Relaxed structures from a DFT study of the hcp Ru(0001) / 7.3 F atoms per nm² / CsCl-type NiAl(110) junction

They can include metastable forms and reference structures, such as a clean host or a free molecule. Learned potentials proposed many of the starting structures, and made any amorphous part.

One of the parted halves (10 Al, 6 F, 10 Ni and 65 Ru atoms), relaxed in r2SCAN with the first 26 atoms held:
91
Lattice="7.0849 0 0 2.4468 11.5407 0 0 0 35" pbc="T T F"
Ru 3.029 0.592 6.5
Ru 0.493 1.479 6.5
Ru 5.041 2.367 6.5
Ru 2.504 3.255 6.5
Ru 7.052 4.143 6.5
Ru 4.515 5.03 6.5
Ru 1.979 5.918 6.5
Ru 6.527 6.806 6.5
Ru 3.99 7.694 6.5
Ru 8.538 8.581 6.5
Ru 6.002 9.469 6.5
Ru 3.465 10.357 6.5
Ru 8.013 11.245 6.5
Ru 0.003 0 8.635
Ru 4.551 0.888 8.635
Ru 2.014 1.776 8.635
Ru 6.562 2.663 8.635
Ru 4.026 3.551 8.635
Ru 1.489 4.439 8.635
Ru 6.037 5.327 8.635
Ru 3.5 6.214 8.635
Ru 8.048 7.102 8.635
Ru 5.512 7.99 8.635
Ru 2.975 8.878 8.635
Ru 7.523 9.765 8.635
Ru 4.986 10.653 8.635
Ru 3.025 0.58 10.762
Ru 0.488 1.477 10.763
Ru 5.039 2.366 10.758
Ru 2.504 3.258 10.753
Ru 7.049 4.148 10.755
Ru 4.519 5.035 10.765
Ru 1.978 5.934 10.775
Ru 6.52 6.822 10.777
Ru 3.991 7.704 10.787
Ru 8.532 8.586 10.793
Ru 5.998 9.471 10.798
Ru 3.467 10.352 10.784
Ru 8.011 11.236 10.781
Ru 4.535 0.881 12.883
Ru 2.012 1.79 12.878
Ru 6.563 2.671 12.902
Ru 4.023 3.555 12.879
Ru 1.499 4.431 12.864
Ru 6.043 5.34 12.895
Ru 3.511 6.222 12.911
Ru 8.028 7.107 12.937
Ru 2.965 8.878 12.935
Ru 2.456 11.528 12.912
Ru 5.501 8.015 12.959
Ru 7.502 9.757 12.96
Ru 4.972 10.641 12.982
Ru 3.008 0.641 14.974
Ru 0.496 1.496 14.959
Ru 5.004 2.348 14.95
Ru 2.507 3.254 14.985
Ru 7.078 4.177 14.956
Ru 4.554 4.993 14.993
Ru 2.031 5.895 14.994
Ru 3.97 7.696 15.007
Ru 8.017 11.305 14.969
Ru 6.46 6.793 15.054
Ru 8.544 8.542 15.078
Ru 3.391 10.355 15.079
Ru 5.942 9.479 15.239
Ni 4.461 0.82 17.05
Al 6.498 2.753 16.998
Ni 1.538 4.414 17.038
Al 8.058 6.854 17.012
Al 7.808 9.89 17.015
Ni 6.933 0.334 17.127
Ni 1.906 1.923 17.069
Ni 3.988 3.331 17.054
Ni 6.152 5.233 17.133
Al 3.628 5.702 17.224
Al 4.731 11.113 17.232
Al 4.983 8.286 17.37
F 3.605 7.298 18.083
F 4.43 9.731 18.342
F 8.171 7.102 18.785
Ni 7.289 3.847 18.932
F 5.858 7.842 18.884
F 7.807 9.761 18.898
Ni 3.166 1.25 18.984
Ni 5.422 2.204 19.042
Ni 4.949 4.434 18.957
Al 2.643 3.569 19.061
Al 7.749 11.533 19.124
Al 0.701 1.511 19.169
Al 6.634 6.285 19.399
F 6.746 6.466 21.04

One of the parted halves (6 Al, 3 F, 6 Ni and 65 Ru atoms), relaxed in r2SCAN with the first 26 atoms held:
80
Lattice="7.0849 0 0 2.4468 11.5407 0 0 0 35" pbc="T T F"
Ru 3.029 0.592 6.5
Ru 0.493 1.479 6.5
Ru 5.041 2.367 6.5
Ru 2.504 3.255 6.5
Ru 7.052 4.143 6.5
Ru 4.515 5.03 6.5
Ru 1.979 5.918 6.5
Ru 6.527 6.806 6.5
Ru 3.99 7.694 6.5
Ru 8.538 8.581 6.5
Ru 6.002 9.469 6.5
Ru 3.465 10.357 6.5
Ru 8.013 11.245 6.5
Ru 0.003 0 8.635
Ru 4.551 0.888 8.635
Ru 2.014 1.776 8.635
Ru 6.562 2.663 8.635
Ru 4.026 3.551 8.635
Ru 1.489 4.439 8.635
Ru 6.037 5.327 8.635
Ru 3.5 6.214 8.635
Ru 8.048 7.102 8.635
Ru 5.512 7.99 8.635
Ru 2.975 8.878 8.635
Ru 7.523 9.765 8.635
Ru 4.986 10.653 8.635
Ru 3.029 0.584 10.767
Ru 0.493 1.476 10.761
Ru 5.043 2.365 10.753
Ru 2.503 3.256 10.758
Ru 7.053 4.145 10.751
Ru 4.514 5.033 10.766
Ru 1.973 5.929 10.769
Ru 6.524 6.817 10.776
Ru 3.983 7.709 10.781
Ru 8.536 8.587 10.796
Ru 6.003 9.48 10.788
Ru 3.466 10.351 10.786
Ru 8.014 11.238 10.782
Ru 4.551 0.886 12.891
Ru 2.018 1.787 12.901
Ru 6.57 2.673 12.911
Ru 4.028 3.546 12.881
Ru 1.493 4.434 12.881
Ru 6.039 5.331 12.892
Ru 3.496 6.228 12.901
Ru 8.03 7.11 12.936
Ru 5.5 8.012 12.906
Ru 2.456 11.536 12.903
Ru 2.954 8.872 12.982
Ru 7.514 9.755 12.97
Ru 4.978 10.639 12.971
Ru 3.038 0.633 14.98
Ru 0.51 1.496 14.97
Ru 5.039 2.363 14.974
Ru 2.515 3.253 14.983
Ru 7.071 4.151 14.974
Ru 4.527 5.012 14.976
Ru 1.999 5.882 14.985
Ru 6.427 6.799 14.989
Ru 3.993 7.69 15.031
Ru 8.031 11.295 14.982
Ru 5.975 9.458 15.097
Ru 3.439 10.338 15.106
Ru 8.513 8.519 15.179
Ni 7.039 0.317 16.999
Ni 4.513 0.929 17.046
Ni 2.016 1.843 17.002
Ni 3.99 3.417 17.007
Ni 1.508 4.29 17.04
Ni 5.933 5.029 17.023
Al 7.76 6.569 17.021
Al 7.615 10.056 17.098
Al 6.555 2.683 17.195
Al 3.493 5.816 17.159
Al 4.924 10.981 17.179
Al 3.085 8.836 17.281
F 3.408 7.298 18.242
F 8.758 9.381 18.385
F 4.285 9.722 18.353

One of the parted halves (32 Al, 3 F and 32 Ni atoms), relaxed in r2SCAN with the first 28 atoms held:
67
Lattice="7.0849 0 0 2.4468 11.5407 0 0 0 35" pbc="T T F"
Ni 6.207 0.562 25.314
Al 3.851 1.387 25.314
Ni 1.496 2.211 25.314
Al 6.225 3.035 25.314
Ni 3.869 3.86 25.314
Al 1.514 4.684 25.314
Ni 6.243 5.508 25.314
Al 3.888 6.333 25.314
Ni 1.532 7.157 25.314
Al 6.261 7.981 25.314
Ni 3.906 8.806 25.314
Al 8.635 9.63 25.314
Ni 6.28 10.454 25.314
Al 3.924 11.279 25.314
Ni 2.664 0.562 27.331
Al 0.309 1.387 27.331
Ni 5.038 2.211 27.331
Al 2.682 3.035 27.331
Ni 7.412 3.86 27.331
Al 5.056 4.684 27.331
Ni 2.701 5.508 27.331
Al 7.43 6.333 27.331
Ni 5.075 7.157 27.331
Al 2.719 7.981 27.331
Ni 7.448 8.806 27.331
Al 5.093 9.63 27.331
Ni 2.737 10.454 27.331
Al 7.467 11.279 27.331
F 7.392 7.067 17.924
F 1.174 0.507 18.042
F 7.944 10.355 18.011
Al 7.328 1.37 19.193
Al 7.279 6.056 19.217
Al 7.319 11.301 19.218
Al 2.798 3.224 19.319
Ni 2.757 0.797 19.435
Ni 5.067 2.167 19.43
Ni 7.404 3.718 19.485
Ni 5.093 4.567 19.507
Al 3.897 6.335 21.112
Ni 6.2 0.499 21.237
Al 6.257 8.046 21.233
Al 8.645 9.576 21.209
Al 3.938 11.215 21.219
Ni 1.442 2.182 21.279
Al 6.174 3.063 21.337
Al 1.562 4.709 21.262
Ni 6.311 5.603 21.336
Ni 6.285 10.471 21.292
Al 3.842 1.41 21.356
Ni 3.862 3.892 21.43
Ni 8.588 7.149 21.357
Ni 3.888 8.761 21.409
Ni 2.645 0.555 23.31
Al 0.298 1.374 23.288
Ni 5.038 2.217 23.318
Al 2.657 3.027 23.317
Ni 7.411 3.86 23.283
Al 5.072 4.712 23.331
Ni 2.722 5.511 23.29
Al 7.443 6.347 23.324
Ni 5.078 7.156 23.284
Al 2.716 7.975 23.306
Ni 7.447 8.822 23.314
Al 5.09 9.633 23.296
Ni 2.728 10.46 23.285
Al 7.464 11.276 23.29

One of the parted halves (6 Al, 4 F, 6 Ni and 65 Ru atoms), relaxed in r2SCAN with the first 26 atoms held:
81
Lattice="7.0849 0 0 2.4468 11.5407 0 0 0 35" pbc="T T F"
Ru 3.029 0.592 6.5
Ru 0.493 1.479 6.5
Ru 5.041 2.367 6.5
Ru 2.504 3.255 6.5
Ru 7.052 4.143 6.5
Ru 4.515 5.03 6.5
Ru 1.979 5.918 6.5
Ru 6.527 6.806 6.5
Ru 3.99 7.694 6.5
Ru 8.538 8.581 6.5
Ru 6.002 9.469 6.5
Ru 3.465 10.357 6.5
Ru 8.013 11.245 6.5
Ru 0.003 0 8.635
Ru 4.551 0.888 8.635
Ru 2.014 1.776 8.635
Ru 6.562 2.663 8.635
Ru 4.026 3.551 8.635
Ru 1.489 4.439 8.635
Ru 6.037 5.327 8.635
Ru 3.5 6.214 8.635
Ru 8.048 7.102 8.635
Ru 5.512 7.99 8.635
Ru 2.975 8.878 8.635
Ru 7.523 9.765 8.635
Ru 4.986 10.653 8.635
Ru 3.027 0.585 10.763
Ru 0.494 1.48 10.758
Ru 5.041 2.368 10.753
Ru 2.506 3.26 10.763
Ru 7.049 4.15 10.76
Ru 4.517 5.035 10.771
Ru 1.975 5.926 10.776
Ru 6.52 6.816 10.785
Ru 3.992 7.696 10.786
Ru 8.53 8.579 10.785
Ru 5.999 9.468 10.793
Ru 3.467 10.357 10.773
Ru 8.014 11.241 10.778
Ru 4.55 0.888 12.892
Ru 2.021 1.788 12.897
Ru 6.569 2.668 12.912
Ru 4.029 3.557 12.894
Ru 1.489 4.432 12.888
Ru 6.032 5.335 12.91
Ru 3.494 6.214 12.919
Ru 8.03 7.102 12.941
Ru 2.97 8.883 12.9
Ru 7.519 9.759 12.936
Ru 2.463 11.539 12.912
Ru 5.502 7.996 12.967
Ru 4.969 10.649 12.952
Ru 3.039 0.63 14.978
Ru 0.517 1.494 14.973
Ru 5.038 2.356 14.967
Ru 2.53 3.25 14.986
Ru 7.056 4.139 14.974
Ru 4.523 5.02 15.012
Ru 1.981 5.908 15.037
Ru 3.921 7.681 15.03
Ru 8.555 8.56 15.028
Ru 8.033 11.287 14.974
Ru 6.489 6.817 15.11
Ru 5.989 9.503 15.104
Ru 3.421 10.334 15.053
Ni 7.031 0.214 17.016
Ni 4.524 0.877 17.039
Ni 2.026 1.803 17.012
Ni 4.009 3.435 17.003
Ni 1.472 4.211 16.978
Ni 6.125 5.052 17.015
Al 5.195 8.112 17.091
Al 7.749 9.952 17.066
Al 6.537 2.619 17.183
Al 3.487 5.843 17.241
Al 7.984 6.935 17.152
Al 4.843 10.943 17.162
F 7.575 8.506 18.219
F 4.655 6.889 18.306
F 4.855 9.463 18.286
F 2.208 6.63 18.365

One of the parted halves (32 Al, 2 F and 32 Ni atoms), relaxed in r2SCAN with the first 28 atoms held:
66
Lattice="7.0849 0 0 2.4468 11.5407 0 0 0 35" pbc="T T F"
Ni 6.207 0.562 25.314
Al 3.851 1.387 25.314
Ni 1.496 2.211 25.314
Al 6.225 3.035 25.314
Ni 3.869 3.86 25.314
Al 1.514 4.684 25.314
Ni 6.243 5.508 25.314
Al 3.888 6.333 25.314
Ni 1.532 7.157 25.314
Al 6.261 7.981 25.314
Ni 3.906 8.806 25.314
Al 8.635 9.63 25.314
Ni 6.28 10.454 25.314
Al 3.924 11.279 25.314
Ni 2.664 0.562 27.331
Al 0.309 1.387 27.331
Ni 5.038 2.211 27.331
Al 2.682 3.035 27.331
Ni 7.412 3.86 27.331
Al 5.056 4.684 27.331
Ni 2.701 5.508 27.331
Al 7.43 6.333 27.331
Ni 5.075 7.157 27.331
Al 2.719 7.981 27.331
Ni 7.448 8.806 27.331
Al 5.093 9.63 27.331
Ni 2.737 10.454 27.331
Al 7.467 11.279 27.331
F 4.87 8.946 17.9
F 8.383 9.886 19.03
Al 0.366 1.426 19.32
Al 2.754 3.088 19.3
Al 4.827 9.786 19.325
Al 7.386 11.345 19.304
Ni 5.075 2.127 19.413
Ni 2.709 0.642 19.486
Ni 7.317 3.79 19.469
Ni 4.956 4.521 19.52
Al 8.696 9.563 20.969
Al 3.942 6.338 21.111
Al 1.544 4.761 21.197
Al 6.289 7.931 21.222
Al 6.196 3.037 21.329
Ni 6.308 5.516 21.304
Ni 6.226 10.406 21.295
Al 3.846 11.3 21.281
Ni 6.149 0.531 21.355
Al 3.851 1.394 21.381
Ni 1.54 2.257 21.362
Ni 3.827 3.846 21.431
Ni 1.591 7.181 21.413
Ni 3.938 8.79 21.356
Ni 7.466 8.823 23.249
Ni 2.644 0.524 23.316
Al 0.303 1.384 23.313
Ni 5.048 2.209 23.338
Ni 7.429 3.86 23.299
Al 5.085 4.706 23.306
Ni 2.728 5.511 23.273
Al 7.44 6.336 23.297
Ni 5.071 7.155 23.291
Al 2.729 7.98 23.315
Al 5.089 9.615 23.316
Ni 2.703 10.443 23.259
Al 7.449 11.26 23.31
Al 2.674 3.034 23.353

One of the parted halves (10 Al, 6 F, 10 Ni and 65 Ru atoms), relaxed in r2SCAN with the first 26 atoms held:
91
Lattice="7.0849 0 0 2.4468 11.5407 0 0 0 35" pbc="T T F"
Ru 3.029 0.592 6.5
Ru 0.493 1.479 6.5
Ru 5.041 2.367 6.5
Ru 2.504 3.255 6.5
Ru 7.052 4.143 6.5
Ru 4.515 5.03 6.5
Ru 1.979 5.918 6.5
Ru 6.527 6.806 6.5
Ru 3.99 7.694 6.5
Ru 8.538 8.581 6.5
Ru 6.002 9.469 6.5
Ru 3.465 10.357 6.5
Ru 8.013 11.245 6.5
Ru 0.003 0 8.635
Ru 4.551 0.888 8.635
Ru 2.014 1.776 8.635
Ru 6.562 2.663 8.635
Ru 4.026 3.551 8.635
Ru 1.489 4.439 8.635
Ru 6.037 5.327 8.635
Ru 3.5 6.214 8.635
Ru 8.048 7.102 8.635
Ru 5.512 7.99 8.635
Ru 2.975 8.878 8.635
Ru 7.523 9.765 8.635
Ru 4.986 10.653 8.635
Ru 3.031 0.585 10.774
Ru 0.49 1.474 10.769
Ru 5.042 2.362 10.768
Ru 2.501 3.252 10.756
Ru 7.052 4.141 10.754
Ru 4.513 5.033 10.764
Ru 1.986 5.925 10.765
Ru 6.516 6.82 10.766
Ru 3.984 7.702 10.78
Ru 8.536 8.587 10.789
Ru 5.993 9.473 10.786
Ru 3.462 10.356 10.794
Ru 8.012 11.244 10.784
Ru 4.556 0.872 12.926
Ru 2.01 1.774 12.901
Ru 6.57 2.663 12.916
Ru 4.02 3.543 12.882
Ru 1.497 4.441 12.873
Ru 6.037 5.333 12.87
Ru 3.512 6.232 12.934
Ru 8.039 7.09 12.89
Ru 5.496 8.003 12.944
Ru 7.507 9.772 12.936
Ru 9.521 11.532 12.928
Ru 2.98 8.876 12.95
Ru 4.971 10.646 12.968
Ru 3.033 0.595 15.011
Ru 0.483 1.475 15.012
Ru 5.025 2.354 14.967
Ru 2.476 3.269 14.965
Ru 7.065 4.19 14.961
Ru 4.555 4.978 14.973
Ru 2.009 5.916 14.998
Ru 6.479 6.809 14.996
Ru 8.486 8.554 14.977
Ru 5.989 9.459 15.031
Ru 3.997 7.702 15.054
Ru 3.448 10.357 15.144
Ru 8.013 11.226 15.057
Ni 4.478 0.904 17.047
Ni 1.965 1.94 17.041
Al 6.536 2.825 17.03
Ni 3.92 3.352 16.977
Ni 1.453 4.517 17.056
Al 3.61 5.733 17.146
Al 7.953 6.911 17.07
Al 9.026 9.619 17.093
Ni 6.065 5.383 17.152
Al 4.767 11.113 17.302
Ni 7.02 0.331 17.351
F 8.565 8.236 18.236
F 5.106 9.819 18.592
Ni 3.42 1.793 18.952
Ni 7.152 4.108 19.013
Ni 4.757 4.187 18.952
Al 7.743 11.462 18.997
Ni 5.776 2.114 19.098
Al 2.448 3.938 19.118
Al 0.97 1.712 19.213
Al 5.728 6.237 19.303
F 4.551 7.628 19.609
F 7.172 10.057 19.951
F 6.756 7.557 20.129
Al 5.679 9.003 20.059
F 5.022 9.559 21.452

One of the parted halves (28 Al and 28 Ni atoms), relaxed in r2SCAN with the first 28 atoms held:
56
Lattice="7.0849 0 0 2.4468 11.5407 0 0 0 35" pbc="T T F"
Ni 6.207 0.562 25.314
Al 3.851 1.387 25.314
Ni 1.496 2.211 25.314
Al 6.225 3.035 25.314
Ni 3.869 3.86 25.314
Al 1.514 4.684 25.314
Ni 6.243 5.508 25.314
Al 3.888 6.333 25.314
Ni 1.532 7.157 25.314
Al 6.261 7.981 25.314
Ni 3.906 8.806 25.314
Al 8.635 9.63 25.314
Ni 6.28 10.454 25.314
Al 3.924 11.279 25.314
Ni 2.664 0.562 27.331
Al 0.309 1.387 27.331
Ni 5.038 2.211 27.331
Al 2.682 3.035 27.331
Ni 7.412 3.86 27.331
Al 5.056 4.684 27.331
Ni 2.701 5.508 27.331
Al 7.43 6.333 27.331
Ni 5.075 7.157 27.331
Al 2.719 7.981 27.331
Ni 7.448 8.806 27.331
Al 5.093 9.63 27.331
Ni 2.737 10.454 27.331
Al 7.467 11.279 27.331
Al 3.853 1.383 21.217
Al 6.227 3.032 21.217
Al 1.517 4.68 21.217
Al 3.891 6.329 21.217
Al 6.265 7.978 21.217
Al 8.638 9.626 21.217
Al 3.926 11.275 21.217
Ni 6.208 0.558 21.398
Ni 1.498 2.207 21.397
Ni 3.872 3.856 21.397
Ni 6.247 5.505 21.397
Ni 1.536 7.153 21.398
Ni 3.909 8.802 21.398
Ni 6.283 10.451 21.398
Ni 2.665 0.56 23.329
Al 0.309 1.385 23.296
Ni 5.038 2.21 23.33
Al 2.684 3.034 23.296
Ni 7.414 3.858 23.329
Al 5.058 4.682 23.296
Ni 2.703 5.506 23.329
Al 7.432 6.331 23.297
Ni 5.076 7.155 23.329
Al 2.721 7.98 23.297
Ni 7.45 8.804 23.329
Al 5.094 9.628 23.297
Ni 2.738 10.453 23.329
Al 7.468 11.277 23.297

One of the parted halves (6 Al, 5 F, 6 Ni and 65 Ru atoms), relaxed in r2SCAN with the first 26 atoms held:
82
Lattice="7.0849 0 0 2.4468 11.5407 0 0 0 35" pbc="T T F"
Ru 3.029 0.592 6.5
Ru 0.493 1.479 6.5
Ru 5.041 2.367 6.5
Ru 2.504 3.255 6.5
Ru 7.052 4.143 6.5
Ru 4.515 5.03 6.5
Ru 1.979 5.918 6.5
Ru 6.527 6.806 6.5
Ru 3.99 7.694 6.5
Ru 8.538 8.581 6.5
Ru 6.002 9.469 6.5
Ru 3.465 10.357 6.5
Ru 8.013 11.245 6.5
Ru 0.003 0 8.635
Ru 4.551 0.888 8.635
Ru 2.014 1.776 8.635
Ru 6.562 2.663 8.635
Ru 4.026 3.551 8.635
Ru 1.489 4.439 8.635
Ru 6.037 5.327 8.635
Ru 3.5 6.214 8.635
Ru 8.048 7.102 8.635
Ru 5.512 7.99 8.635
Ru 2.975 8.878 8.635
Ru 7.523 9.765 8.635
Ru 4.986 10.653 8.635
Ru 3.034 0.588 10.775
Ru 0.496 1.473 10.767
Ru 5.043 2.361 10.758
Ru 2.503 3.254 10.759
Ru 7.054 4.142 10.755
Ru 4.513 5.032 10.767
Ru 1.974 5.927 10.766
Ru 6.525 6.814 10.768
Ru 3.982 7.705 10.78
Ru 8.536 8.587 10.792
Ru 6.002 9.483 10.788
Ru 3.463 10.358 10.79
Ru 8.013 11.242 10.79
Ru 4.563 0.878 12.921
Ru 2.023 1.789 12.91
Ru 6.574 2.674 12.916
Ru 4.024 3.549 12.883
Ru 1.493 4.438 12.887
Ru 6.04 5.332 12.879
Ru 3.488 6.227 12.907
Ru 8.032 7.107 12.926
Ru 5.504 8.002 12.887
Ru 9.525 11.54 12.921
Ru 2.968 8.878 12.951
Ru 7.516 9.763 12.972
Ru 4.984 10.652 12.953
Ru 3.057 0.618 15.015
Ru 0.513 1.492 14.984
Ru 5.049 2.384 14.981
Ru 2.508 3.265 14.983
Ru 7.07 4.155 14.968
Ru 4.524 5.02 14.963
Ru 1.977 5.912 15.013
Ru 6.443 6.8 14.978
Ru 4.004 7.694 15.019
Ru 8.53 8.541 15.123
Ru 5.979 9.467 15.076
Ru 3.46 10.348 15.07
Ru 8.018 11.238 15.069
Ni 7.107 0.288 16.986
Ni 4.668 1.126 17
Ni 2.046 1.858 17.003
Ni 3.961 3.482 17.005
Ni 1.489 4.338 17.041
Ni 5.925 4.991 16.992
Al 3.485 5.873 17.132
Al 7.661 6.617 17.111
Al 6.648 2.691 17.208
Al 3.167 8.85 17.205
Al 7.501 9.547 17.228
Al 4.99 10.986 17.217
F 3.296 7.324 18.24
F 7.228 7.969 18.225
F 4.359 9.653 18.294
F 8.987 9.688 18.271
F 6.542 10.648 18.288

One of the parted halves (32 Al, 1 F and 32 Ni atoms), relaxed in r2SCAN with the first 28 atoms held:
65
Lattice="7.0849 0 0 2.4468 11.5407 0 0 0 35" pbc="T T F"
Ni 6.207 0.562 25.314
Al 3.851 1.387 25.314
Ni 1.496 2.211 25.314
Al 6.225 3.035 25.314
Ni 3.869 3.86 25.314
Al 1.514 4.684 25.314
Ni 6.243 5.508 25.314
Al 3.888 6.333 25.314
Ni 1.532 7.157 25.314
Al 6.261 7.981 25.314
Ni 3.906 8.806 25.314
Al 8.635 9.63 25.314
Ni 6.28 10.454 25.314
Al 3.924 11.279 25.314
Ni 2.664 0.562 27.331
Al 0.309 1.387 27.331
Ni 5.038 2.211 27.331
Al 2.682 3.035 27.331
Ni 7.412 3.86 27.331
Al 5.056 4.684 27.331
Ni 2.701 5.508 27.331
Al 7.43 6.333 27.331
Ni 5.075 7.157 27.331
Al 2.719 7.981 27.331
Ni 7.448 8.806 27.331
Al 5.093 9.63 27.331
Ni 2.737 10.454 27.331
Al 7.467 11.279 27.331
F 7.423 7.081 17.961
Al 7.236 5.997 19.2
Al 0.338 1.296 19.272
Al 2.825 3.16 19.293
Ni 2.745 0.773 19.441
Ni 5.124 2.151 19.396
Ni 7.435 3.661 19.446
Al 7.373 11.362 19.359
Ni 5.127 4.548 19.505
Al 3.912 6.311 21.107
Al 1.57 4.685 21.23
Al 8.648 9.554 21.186
Al 3.944 11.176 21.159
Ni 6.226 0.495 21.324
Ni 1.506 2.177 21.323
Al 6.207 3.035 21.331
Ni 6.322 5.584 21.345
Al 6.259 8.003 21.252
Ni 6.282 10.427 21.275
Al 3.88 1.41 21.368
Ni 3.873 3.868 21.416
Ni 1.521 7.129 21.36
Ni 3.887 8.73 21.411
Ni 2.64 0.544 23.291
Al 0.309 1.379 23.301
Al 2.672 3.024 23.326
Ni 7.419 3.867 23.291
Al 5.075 4.703 23.322
Ni 2.721 5.503 23.277
Al 7.446 6.342 23.325
Ni 5.072 7.145 23.298
Al 2.716 7.968 23.31
Ni 7.453 8.817 23.305
Al 5.091 9.624 23.293
Ni 2.732 10.457 23.262
Al 7.455 11.267 23.296
Ni 5.045 2.227 23.35

One of the parted halves (6 Al, 4 F, 6 Ni and 65 Ru atoms), relaxed in r2SCAN with the first 26 atoms held:
81
Lattice="7.0849 0 0 2.4468 11.5407 0 0 0 35" pbc="T T F"
Ru 3.029 0.592 6.5
Ru 0.493 1.479 6.5
Ru 5.041 2.367 6.5
Ru 2.504 3.255 6.5
Ru 7.052 4.143 6.5
Ru 4.515 5.03 6.5
Ru 1.979 5.918 6.5
Ru 6.527 6.806 6.5
Ru 3.99 7.694 6.5
Ru 8.538 8.581 6.5
Ru 6.002 9.469 6.5
Ru 3.465 10.357 6.5
Ru 8.013 11.245 6.5
Ru 0.003 0 8.635
Ru 4.551 0.888 8.635
Ru 2.014 1.776 8.635
Ru 6.562 2.663 8.635
Ru 4.026 3.551 8.635
Ru 1.489 4.439 8.635
Ru 6.037 5.327 8.635
Ru 3.5 6.214 8.635
Ru 8.048 7.102 8.635
Ru 5.512 7.99 8.635
Ru 2.975 8.878 8.635
Ru 7.523 9.765 8.635
Ru 4.986 10.653 8.635
Ru 7.053 4.143 10.75
Ru 3.03 0.586 10.774
Ru 0.496 1.474 10.764
Ru 5.043 2.361 10.757
Ru 2.504 3.252 10.758
Ru 4.515 5.032 10.764
Ru 1.973 5.929 10.765
Ru 6.526 6.816 10.77
Ru 3.98 7.71 10.778
Ru 8.537 8.587 10.794
Ru 6.002 9.485 10.787
Ru 3.464 10.354 10.787
Ru 8.013 11.241 10.789
Ru 4.55 0.884 12.91
Ru 2.023 1.783 12.912
Ru 6.573 2.676 12.91
Ru 4.029 3.55 12.88
Ru 1.495 4.431 12.881
Ru 6.042 5.335 12.885
Ru 3.498 6.231 12.897
Ru 8.03 7.111 12.931
Ru 5.5 8.008 12.885
Ru 2.452 11.538 12.907
Ru 2.954 8.876 12.978
Ru 7.511 9.757 12.973
Ru 4.978 10.642 12.975
Ru 3.046 0.606 15.03
Ru 0.514 1.499 14.97
Ru 5.047 2.381 14.965
Ru 2.517 3.26 14.981
Ru 7.074 4.154 14.97
Ru 4.532 5.02 14.964
Ru 2.002 5.881 14.975
Ru 6.428 6.804 14.981
Ru 3.997 7.697 15.031
Ru 8.022 11.28 15.022
Ru 5.965 9.459 15.075
Ru 3.448 10.339 15.103
Ru 8.503 8.52 15.184
Ni 7.071 0.336 16.995
Ni 4.646 1.142 17.003
Ni 2.034 1.856 17.005
Ni 3.993 3.476 16.997
Ni 1.527 4.312 17.033
Ni 5.944 5.055 17.013
Al 7.768 6.585 17.009
Al 3.509 5.848 17.141
Al 7.618 10.005 17.112
Al 6.623 2.732 17.207
Al 3.039 8.784 17.264
Al 4.883 10.975 17.253
F 3.387 7.277 18.267
F 6.388 10.517 18.315
F 8.727 9.345 18.384
F 4.125 9.722 18.352

One of the parted halves (32 Al, 2 F and 32 Ni atoms), relaxed in r2SCAN with the first 28 atoms held:
66
Lattice="7.0849 0 0 2.4468 11.5407 0 0 0 35" pbc="T T F"
Ni 6.207 0.562 25.314
Al 3.851 1.387 25.314
Ni 1.496 2.211 25.314
Al 6.225 3.035 25.314
Ni 3.869 3.86 25.314
Al 1.514 4.684 25.314
Ni 6.243 5.508 25.314
Al 3.888 6.333 25.314
Ni 1.532 7.157 25.314
Al 6.261 7.981 25.314
Ni 3.906 8.806 25.314
Al 8.635 9.63 25.314
Ni 6.28 10.454 25.314
Al 3.924 11.279 25.314
Ni 2.664 0.562 27.331
Al 0.309 1.387 27.331
Ni 5.038 2.211 27.331
Al 2.682 3.035 27.331
Ni 7.412 3.86 27.331
Al 5.056 4.684 27.331
Ni 2.701 5.508 27.331
Al 7.43 6.333 27.331
Ni 5.075 7.157 27.331
Al 2.719 7.981 27.331
Ni 7.448 8.806 27.331
Al 5.093 9.63 27.331
Ni 2.737 10.454 27.331
Al 7.467 11.279 27.331
F 7.387 7.07 17.929
F 7.944 10.366 17.982
Al 7.251 6.036 19.204
Al 7.347 11.309 19.209
Al 0.343 1.361 19.307
Al 2.805 3.176 19.293
Ni 5.102 2.15 19.433
Ni 2.731 0.797 19.465
Ni 7.421 3.706 19.469
Ni 5.106 4.553 19.501
Al 3.904 6.326 21.106
Al 1.568 4.704 21.242
Al 6.256 8.037 21.237
Al 8.635 9.562 21.214
Al 3.92 11.192 21.157
Ni 6.172 0.476 21.264
Al 6.202 3.05 21.34
Ni 6.311 5.598 21.337
Ni 6.281 10.476 21.281
Al 3.862 1.418 21.368
Ni 1.496 2.214 21.352
Ni 3.87 3.877 21.416
Ni 8.593 7.143 21.359
Ni 3.883 8.746 21.407
Ni 2.633 0.55 23.288
Al 0.295 1.372 23.287
Ni 5.046 2.223 23.338
Al 2.673 3.035 23.335
Ni 7.415 3.869 23.299
Al 5.073 4.71 23.324
Ni 2.721 5.511 23.278
Al 7.442 6.346 23.323
Ni 5.074 7.156 23.288
Al 2.714 7.974 23.309
Ni 7.444 8.82 23.316
Al 5.087 9.633 23.289
Ni 2.728 10.463 23.267
Al 7.454 11.273 23.298
